Relaxed structures from a DFT study of the aqueous equilibrium [Ti(OH)4(H2O)2] + C10H16N2O8 ⇌ [Ti(C10H12N2O8)(H2O)] + 5 H2O; ligand, in any protonation state: ethylenediaminetetraacetate

They can include metastable forms and fragments. Learned potentials proposed many of the starting structures.

A dissolved species (10 C, 14 H, 2 N, 9 O and 1 Ti atoms, singlet), relaxed in B3LYP-D4 in a continuum of water:
36
pbc="F F F"
Ti -1.184 0.376 0.102
O -2.023 -0.582 1.638
C -1.557 -1.662 2.202
O -2.196 -2.343 2.995
C -0.155 -2.025 1.755
N 0.49 -0.82 1.197
C 0.97 0.07 2.287
C 0.681 1.529 2.002
O -0.225 1.719 1.071
O 1.209 2.439 2.62
C 1.596 -1.176 0.27
C 1.897 0.006 -0.616
N 0.657 0.402 -1.332
C 0.749 1.779 -1.856
C -0.656 2.305 -2.07
O -0.906 3.248 -2.811
O -1.56 1.68 -1.366
C 0.338 -0.553 -2.425
C -0.737 -1.545 -2.03
O -1.404 -1.209 -0.951
O -0.985 -2.542 -2.688
H -0.253 -2.783 0.965
H 0.427 -2.461 2.58
H 2.043 -0.076 2.475
H 0.441 -0.165 3.223
H 1.283 -2.045 -0.322
H 2.489 -1.473 0.841
H 2.691 -0.241 -1.338
H 2.247 0.865 -0.029
H 1.228 2.422 -1.104
H 1.341 1.83 -2.781
H 1.238 -1.087 -2.762
H -0.059 -0.009 -3.295
O -3.143 1.124 0.361
H -3.591 1.016 1.216
H -3.379 1.983 -0.025

A dissolved species (10 C, 16 H, 2 N, 10 O and 1 Ti atoms, singlet), relaxed in B3LYP-D4 in a continuum of water:
39
pbc="F F F"
Ti -0.954 -0.131 -0.433
O -0.017 1.152 -1.579
C 1.12 0.975 -2.189
O 1.598 1.782 -2.977
C 1.776 -0.352 -1.876
N 1.257 -0.909 -0.606
C 1.175 -2.379 -0.678
C -0.094 -2.767 -1.412
O -0.976 -1.811 -1.492
O -0.272 -3.893 -1.865
C 2.075 -0.457 0.55
C 1.74 0.976 0.894
N 0.284 1.104 1.15
C -0.182 2.497 1.028
C -1.666 2.484 0.713
O -2.099 1.345 0.249
O -2.379 3.47 0.862
C -0.078 0.551 2.476
C -0.483 -0.902 2.366
O -0.832 -1.261 1.165
O -0.521 -1.651 3.335
H 1.522 -1.023 -2.71
H 2.871 -0.252 -1.853
H 1.102 -2.792 0.338
H 2.06 -2.82 -1.162
H 3.146 -0.549 0.314
H 1.875 -1.123 1.397
H 2.012 1.657 0.079
H 2.31 1.293 1.781
H 0.023 3.082 1.937
H 0.328 2.982 0.185
H -0.952 1.084 2.877
H 0.742 0.673 3.199
O -3.092 -1.01 -0.132
O -2.295 0.296 -2.234
H -3.047 -1.96 0.064
H -3.518 -0.607 0.642
H -3.192 -0.001 -2.005
H -2.366 1.25 -2.4

A dissolved species (10 C, 14 H, 2 N, 9 O and 1 Ti atoms, singlet), relaxed in B3LYP-D4 in a continuum of water:
36
pbc="F F F"
Ti -0.827 -0.083 -0.93
O -0.709 -1.911 -0.374
C -0.79 -2.376 0.851
O -0.762 -3.566 1.119
C -0.984 -1.304 1.903
N -0.65 0.051 1.393
C -1.66 1.035 1.83
C -2.885 0.891 0.95
O -2.644 0.308 -0.191
O -3.988 1.315 1.276
C 0.719 0.458 1.806
C 1.727 -0.286 0.967
N 1.458 -0.012 -0.469
C 1.906 1.353 -0.849
C 0.762 2.346 -0.873
O 0.937 3.552 -0.915
O -0.427 1.788 -0.897
C 2.087 -1.026 -1.338
C 1.357 -1.045 -2.666
O 0.154 -0.543 -2.608
O 1.846 -1.517 -3.685
H -2.047 -1.347 2.184
H -0.402 -1.545 2.803
H -1.916 0.92 2.893
H -1.266 2.05 1.678
H 0.812 1.543 1.671
H 0.872 0.248 2.876
H 2.752 0.019 1.227
H 1.659 -1.369 1.13
H 2.317 1.342 -1.869
H 2.704 1.71 -0.182
H 3.162 -0.841 -1.476
H 1.964 -2.02 -0.883
O -2.226 -0.208 -2.506
H -3.09 0.228 -2.421
H -1.921 -0.158 -3.427

A dissolved species (10 C, 16 H, 2 N, 10 O and 1 Ti atoms, singlet), relaxed in B3LYP-D4 in a continuum of water:
39
pbc="F F F"
Ti -0.968 -0.11 -0.424
O -0.039 1.171 -1.572
C 1.112 1.017 -2.164
O 1.585 1.832 -2.946
C 1.789 -0.297 -1.841
N 1.263 -0.864 -0.578
C 1.196 -2.334 -0.654
C -0.058 -2.731 -1.409
O -0.949 -1.783 -1.498
O -0.218 -3.856 -1.871
C 2.061 -0.404 0.587
C 1.704 1.025 0.928
N 0.244 1.132 1.171
C -0.239 2.519 1.052
C -1.723 2.485 0.742
O -2.138 1.343 0.27
O -2.453 3.458 0.902
C -0.12 0.568 2.492
C -0.505 -0.89 2.373
O -0.841 -1.249 1.168
O -0.537 -1.644 3.339
H 1.56 -0.974 -2.677
H 2.881 -0.175 -1.802
H 1.113 -2.75 0.359
H 2.091 -2.764 -1.128
H 3.137 -0.482 0.363
H 1.861 -1.074 1.432
H 1.974 1.71 0.116
H 2.262 1.35 1.821
H -0.038 3.106 1.961
H 0.263 3.011 0.207
H -1.005 1.087 2.889
H 0.692 0.698 3.221
O -3.088 -1.017 -0.139
O -2.338 0.346 -2.199
H -3.023 -1.906 0.248
H -3.578 -0.487 0.511
H -1.871 0.235 -3.043
H -3.06 -0.304 -2.207

A dissolved species (10 C, 14 H, 2 N, 9 O and 1 Ti atoms, singlet), relaxed in B3LYP-D4 in a continuum of water:
36
pbc="F F F"
Ti -1.13 -0.523 -0.003
O -1.506 1.178 -0.793
C -0.864 1.756 -1.782
O -1.204 2.82 -2.272
C 0.309 0.95 -2.304
N 0.731 -0.109 -1.35
C 1.014 -1.367 -2.066
C -0.303 -2.04 -2.397
O -1.295 -1.645 -1.648
O -0.409 -2.897 -3.266
C 1.897 0.33 -0.539
C 1.428 1.304 0.512
N 0.372 0.657 1.335
C 0.955 -0.339 2.272
C 0.809 -1.761 1.769
O -0.053 -1.894 0.789
O 1.408 -2.699 2.266
C -0.426 1.656 2.071
C -1.769 1.045 2.414
O -2.09 0.03 1.659
O -2.494 1.488 3.297
H -0.034 0.492 -3.243
H 1.146 1.617 -2.554
H 1.567 -2.046 -1.401
H 1.618 -1.202 -2.97
H 2.352 -0.557 -0.081
H 2.659 0.792 -1.186
H 2.266 1.621 1.151
H 1.005 2.208 0.058
H 0.424 -0.303 3.235
H 2.012 -0.12 2.478
H 0.092 2.015 2.972
H -0.619 2.519 1.418
O -3.059 -1.38 -0.036
H -3.582 -1.435 0.781
H -3.229 -2.16 -0.59

A dissolved species (10 C, 16 H, 2 N, 10 O and 1 Ti atoms, singlet), relaxed in B3LYP-D4 in a continuum of water:
39
pbc="F F F"
Ti 0.586 -0.62 -0.622
O -0.605 -1.748 0.455
C -1.894 -1.641 0.59
O -2.579 -2.444 1.214
C -2.489 -0.46 -0.145
N -1.454 0.555 -0.448
C -1.689 1.153 -1.774
C -1.179 0.195 -2.834
O -0.334 -0.691 -2.384
O -1.516 0.273 -4.01
C -1.377 1.58 0.623
C -0.673 1.006 1.831
N 0.667 0.49 1.447
C 1.634 1.597 1.263
C 1.627 2.084 -0.17
O 2.069 3.177 -0.501
O 1.153 1.213 -1.014
C 1.179 -0.489 2.423
C 2.167 -1.406 1.729
O 2.086 -1.388 0.428
O 2.951 -2.116 2.349
H -2.906 -0.86 -1.08
H -3.321 -0.025 0.428
H -1.11 2.082 -1.866
H -2.75 1.392 -1.938
H -0.848 2.456 0.229
H -2.389 1.914 0.901
H -0.571 1.775 2.611
H -1.249 0.181 2.267
H 2.654 1.237 1.459
H 1.433 2.425 1.959
H 1.64 -0.001 3.294
H 0.351 -1.116 2.782
O 2.348 -0.745 -2.067
O 0.855 -2.785 -1.449
H 2.367 -1.647 -2.429
H 2.223 -0.157 -2.83
H 0.855 -3.428 -0.721
H 0.09 -3.019 -2

A dissolved species with 12 outer waters (10 C, 38 H, 2 N, 21 O and 1 Ti atoms, singlet), relaxed in B3LYP-D4 in a continuum of water:
72
pbc="F F F"
Ti 1.214 0.687 0.364
O 0.778 -0.324 2.071
C 1.249 -1.477 2.395
O 0.797 -2.163 3.322
C 2.395 -1.948 1.529
N 2.997 -0.761 0.896
C 3.84 -0.019 1.87
C 3.597 1.477 1.831
O 2.499 1.829 1.204
O 4.341 2.275 2.376
C 3.773 -1.127 -0.315
C 3.993 0.111 -1.144
N 2.679 0.725 -1.472
C 2.836 2.141 -1.859
C 1.534 2.866 -1.601
O 1.283 3.966 -2.089
O 0.72 2.233 -0.81
C 1.985 -0.043 -2.535
C 0.998 -1.041 -1.969
O 0.631 -0.79 -0.737
O 0.541 -1.963 -2.63
H 1.976 -2.604 0.753
H 3.128 -2.526 2.11
H 4.908 -0.228 1.713
H 3.6 -0.336 2.895
H 3.213 -1.889 -0.87
H 4.737 -1.578 -0.029
H 4.539 -0.13 -2.069
H 4.591 0.85 -0.596
H 3.601 2.609 -1.224
H 3.148 2.251 -2.908
H 2.703 -0.55 -3.195
H 1.387 0.636 -3.16
O -0.636 1.243 0.921
H -1.186 0.696 1.557
H -1.267 1.853 0.42
O -5.598 -3.344 -1.624
H -6.139 -3.36 -0.818
H -5.248 -4.246 -1.696
O -2.49 2.737 -0.127
H -2.168 3.376 -0.807
H -3.13 2.148 -0.606
O -1.185 1.537 -3.135
H -0.703 1.432 -2.3
H -1.521 0.634 -3.353
O -3.729 2.323 2.358
H -3.342 2.635 1.511
H -4.688 2.347 2.22
O -3.593 -1.435 -1.518
H -2.956 -1.677 -0.797
H -4.291 -2.131 -1.526
O -2.022 -1.029 -3.706
H -1.2 -1.5 -3.484
H -2.629 -1.231 -2.95
O -1.76 -1.967 0.419
H -0.931 -1.613 0.043
H -2.008 -1.329 1.124
O -1.554 4.2 -2.293
H -0.588 4.283 -2.147
H -1.623 3.354 -2.783
O -4.322 1.172 -1.367
H -5.155 1.224 -0.877
H -4.095 0.206 -1.39
O -2.37 -0.072 2.39
H -2.981 0.696 2.485
H -2.07 -0.34 3.293
O 1.825 -4.698 3.877
H 2.478 -4.579 4.583
H 1.498 -3.791 3.687
O -1.327 -1.062 4.713
H -0.537 -1.451 4.266
H -0.969 -0.397 5.32

A dissolved species with 12 outer waters (10 C, 38 H, 2 N, 21 O and 1 Ti atoms, singlet), relaxed in B3LYP-D4 in a continuum of water:
72
pbc="F F F"
Ti 0.656 0.096 0.608
O 0.104 -0.285 2.509
C 0.589 -1.213 3.269
O 0.068 -1.571 4.327
C 1.846 -1.862 2.734
N 2.444 -0.968 1.727
C 3.202 0.129 2.381
C 2.979 1.458 1.692
O 1.887 1.514 0.975
O 3.733 2.412 1.832
C 3.302 -1.726 0.781
C 3.533 -0.898 -0.456
N 2.226 -0.515 -1.05
C 2.374 0.646 -1.945
C 1.047 1.36 -2.042
O 0.825 2.209 -2.906
O 0.189 1.027 -1.128
C 1.604 -1.658 -1.763
C 0.604 -2.383 -0.891
O 0.175 -1.7 0.128
O 0.193 -3.512 -1.153
H 1.546 -2.804 2.251
H 2.548 -2.103 3.546
H 4.276 -0.101 2.432
H 2.848 0.265 3.414
H 2.798 -2.67 0.541
H 4.26 -1.982 1.259
H 4.136 -1.456 -1.189
H 4.085 0.021 -0.218
H 3.091 1.356 -1.507
H 2.743 0.36 -2.942
H 2.362 -2.358 -2.141
H 1.033 -1.294 -2.63
O -1.166 0.906 0.858
H -1.83 0.546 1.526
H -1.679 1.455 0.189
O 1.239 -4.942 -3.343
H 1.928 -5.512 -2.97
H 0.895 -4.438 -2.575
O -2.029 -0.795 -2.104
H -1.3 -0.216 -1.821
H -2.418 -1.141 -1.261
O -3.277 -1.777 0.136
H -2.818 -2.611 0.387
H -3.239 -1.198 0.926
O -3.147 0.045 2.299
H -3.679 0.874 2.237
H -2.961 -0.129 3.256
O -1.925 -4.182 0.58
H -1.149 -4.011 0.001
H -1.555 -4.244 1.474
O -2.454 -0.581 4.864
H -1.529 -0.896 4.712
H -2.363 0.192 5.441
O -1.315 3.86 -2.465
H -0.994 4.773 -2.423
H -0.517 3.296 -2.62
O -2.74 2.43 -0.583
H -3.275 1.917 -1.245
H -2.231 3.067 -1.136
O -4.362 2.44 1.668
H -4.161 3.177 2.265
H -3.788 2.585 0.88
O 3.324 4.338 -0.238
H 3.464 3.692 0.485
H 4.147 4.313 -0.748
O -4.025 1.047 -2.552
H -3.327 0.347 -2.521
H -3.75 1.657 -3.274
O -3.084 2.936 -4.387
H -2.469 3.379 -3.755
H -3.746 3.609 -4.608
